Relaxed surfaces of NiH2Cu6Zn2Ru3Os6 (P3m1)

Miller indices refer to the conventional cell with roughly a = 2.7 Å, c = 38.1 Å. A slab's termination, or an adsorbate's site, needn't be the most stable one. Unless it was free, the lattice is the bulk crystal's, which may come from another functional.

A (01-15) slab (30 Cu, 10 H, 5 Ni, 30 Os, 15 Ru and 10 Zn atoms), relaxed in r2SCAN with the first 37 atoms held:
100
Lattice="2.7084 0 0 -1.3542 39.7784 0 0 0 25.3911" pbc="T T F"
Os 1.354 22.964 10.708
Os 0 25.251 10.821
Cu 0 36.01 10.774
Ni 1.354 38.482 10.83
Cu 1.354 0.985 10.944
Os 0 13.969 11.029
Cu 0 3.075 11.117
Os 1.354 16.294 11.13
Cu 1.354 5.181 11.286
H 1.354 36.94 11.305
Zn 0 7.358 11.432
H 0 39.099 11.457
Ru 0 27.729 11.692
Ru 1.354 18.812 11.989
Os 0 21.101 12.101
Ru 0 9.898 12.285
Os 1.354 12.143 12.41
Zn 0 30.271 12.545
Cu 1.354 32.448 12.691
Os 0 23.655 12.95
Cu 0 34.553 12.86
Cu 1.354 36.701 13.015
Os 1.354 25.943 13.062
Ni 0 39.173 13.071
Cu 0 1.677 13.185
Os 1.354 14.66 13.27
Cu 1.354 3.767 13.358
Os 0 16.985 13.371
Cu 0 5.873 13.527
H 0 37.632 13.546
H 0 0.012 13.699
Zn 1.354 8.049 13.674
Ru 1.354 28.421 13.934
Ru 0 19.504 14.23
Os 1.354 21.793 14.342
Ru 1.354 10.59 14.526
Os 0 12.834 14.652
Ru 0 26.317 7.361
Ru 1.354 17.449 7.581
Os 0 19.675 7.713
Ru 0 8.637 7.85
H 0 36.464 7.926
Os 1.355 10.785 7.988
Zn 0 29.023 8.108
H 1.354 38.505 8.078
Os 0 22.276 8.504
Cu 1.354 31.273 8.508
Os 1.354 24.527 8.569
Cu 0 33.453 8.71
Cu 1.354 35.653 8.673
Os 1.354 13.319 8.805
Ni 0 37.858 8.782
Cu 0 0.284 8.928
Os 0 15.576 8.902
Zn 1.355 6.66 8.985
Cu 1.354 2.468 9.063
Cu 0 4.584 9.209
Ru 1.354 27.045 9.396
Ru 0 18.14 9.721
Os 1.354 20.416 9.842
Ru 1.354 9.235 9.981
Os 0 11.479 10.142
Zn 1.354 29.588 10.376
Cu 0 31.818 10.579
Cu 1.354 33.951 10.725
Zn 1.354 30.913 14.802
Cu 0 33.056 14.82
Cu 1.354 35.179 14.977
Os 1.354 24.338 15.205
Cu 0 37.368 15.212
Ni 0 0.017 15.297
Cu 1.354 2.192 15.322
Os 0 26.602 15.327
Cu 0 4.274 15.456
Os 0 15.356 15.524
Cu 1.355 6.438 15.608
Os 1.354 17.656 15.642
Zn 0 8.681 15.772
H 1.354 38.264 15.752
H 1.354 0.554 16.012
Ru 0 29.08 16.184
Ru 1.354 20.215 16.499
Os 0 22.468 16.531
Ru 0 11.292 16.776
Os 1.354 13.513 16.856
Cu 1.354 33.631 16.903
Cu 0 35.755 17.04
Zn 0 31.53 17.069
Cu 0.001 2.65 17.428
Os 0 25.06 17.353
Cu 1.355 4.808 17.471
Os 1.355 27.274 17.503
Cu 1.355 37.977 17.451
Ni 1.355 0.488 17.63
Cu 0.001 6.991 17.656
Os 1.354 16.111 17.667
Os 0 18.336 17.784
Zn 1.355 9.292 17.91
H 0.001 38.687 18.231
H 0.001 1.141 18.339
